Relaxed surfaces of SrYFeCuO5 (P4mm)

Miller indices refer to the conventional cell with roughly a = 3.8 Å, c = 7.5 Å. A slab's termination, or an adsorbate's site, needn't be the most stable one. Unless it was free, the lattice is the bulk crystal's, which may come from another functional.

A (103) slab (10 Cu, 10 Fe, 50 O, 10 Sr and 10 Y atoms), relaxed in r2SCAN+U with the first 28 atoms held:
90
Lattice="7.6277 0 0 0 13.7871 0 0 0 26.284" pbc="T T F"
Cu 1.907 1.547 11.264
Cu 5.721 1.547 11.264
Sr 0 4.136 11.696
Sr 3.814 4.136 11.696
O 1.907 8.906 11.956
O 5.721 8.906 11.956
O 1.907 13.666 12.2
O 5.721 13.666 12.2
Fe 1.907 7.009 12.553
Fe 5.721 7.009 12.553
O 0 7.323 13.02
O 3.814 7.323 13.02
O 1.907 2.812 13.145
O 5.721 2.812 13.145
Y 0 9.659 13.076
Y 3.814 9.659 13.076
O 0 12.083 13.264
O 3.814 12.083 13.264
Cu 1.907 12.169 13.392
Cu 5.721 12.169 13.392
Sr 0 0.971 13.824
Sr 3.814 0.971 13.824
O 1.907 5.741 14.084
O 5.721 5.741 14.084
O 1.907 10.501 14.328
O 5.721 10.501 14.328
Fe 1.907 3.844 14.68
Fe 5.721 3.844 14.68
O 1.907 1.455 7.918
O 5.721 1.455 7.918
Fe 1.907 13.551 8.579
Fe 5.721 13.55 8.579
O 0 13.649 8.754
O 3.814 13.649 8.754
Y 0 2.238 8.868
Y 3.814 2.238 8.868
O 0 4.646 8.906
O 3.814 4.646 8.906
Cu 1.907 4.718 9.121
Cu 5.721 4.718 9.121
O 1.907 8.691 9.126
O 5.721 8.691 9.126
Sr 0 7.353 9.688
Sr 3.814 7.353 9.688
O 1.907 12.117 9.78
O 5.721 12.117 9.78
O 1.907 3.09 10.175
O 5.721 3.09 10.175
Fe 1.907 10.067 10.292
Fe 5.721 10.067 10.292
O 0 10.47 10.871
O 3.814 10.47 10.871
Y 0 12.732 10.936
Y 3.814 12.732 10.936
O 1.907 5.953 11.017
O 5.721 5.953 11.017
O 0 1.472 11.081
O 3.814 1.472 11.081
O 0 4.161 15.2
O 3.814 4.161 15.2
Y 0 6.488 15.214
Y 3.814 6.488 15.214
O 0 8.876 15.357
O 3.814 8.876 15.357
O 1.907 13.326 15.459
O 5.721 13.326 15.459
Cu 1.907 9.026 15.554
Cu 5.721 9.025 15.553
O 1.907 2.42 15.993
O 5.721 2.42 15.993
Sr 0 11.568 16.018
Sr 3.814 11.568 16.018
O 1.907 7.308 16.541
O 5.721 7.307 16.54
Fe 1.907 0.765 16.835
Fe 5.721 0.765 16.835
O 0 0.939 17.425
O 3.814 0.939 17.425
Y 0 3.351 17.352
Y 3.814 3.351 17.352
O 1.907 10.152 17.385
O 5.721 10.153 17.385
O 0 5.806 17.512
O 3.814 5.806 17.512
Cu 1.907 5.729 17.631
Cu 5.721 5.728 17.633
Sr 0 8.653 17.851
Sr 3.814 8.653 17.851
O 1.907 3.97 18.283
O 5.721 3.969 18.283

A (001) slab (4 Cu, 4 Fe, 20 O, 4 Sr and 4 Y atoms, net moment 0.9 μB), relaxed in r2SCAN+U with the first 12 atoms held:
36
Lattice="5.3936 0 0 0 5.3936 0 0 0 28.9353" pbc="T T F"
Sr 0 0 13.079
Sr 2.697 2.697 13.079
O 2.697 0 13.543
O 0 2.697 13.543
Fe 2.697 0 15.392
Fe 0 2.697 15.392
O 1.348 1.348 15.956
O 4.045 1.348 15.956
O 1.348 4.045 15.956
O 4.045 4.045 15.956
Y 0 0 17.305
Y 2.697 2.697 17.305
Fe 2.697 0 7.814
Fe 0 2.697 7.986
O 1.308 1.388 8.251
O 4.085 1.388 8.251
O 1.308 4.005 8.251
O 4.085 4.005 8.251
Y 0 0 9.617
Y 2.697 2.697 9.617
O 1.35 1.347 11.113
O 4.044 1.347 11.113
O 1.35 4.046 11.113
O 4.044 4.046 11.113
Cu 2.697 0 11.266
Cu 0 2.697 11.269
O 1.348 1.348 18.789
O 4.045 1.348 18.789
O 1.348 4.045 18.789
O 4.045 4.045 18.789
Cu 2.697 0 19.113
Cu 0 2.697 19.113
Sr 0 0 20.809
Sr 2.697 2.697 20.809
O 2.697 0 21.113
O 0 2.697 21.113
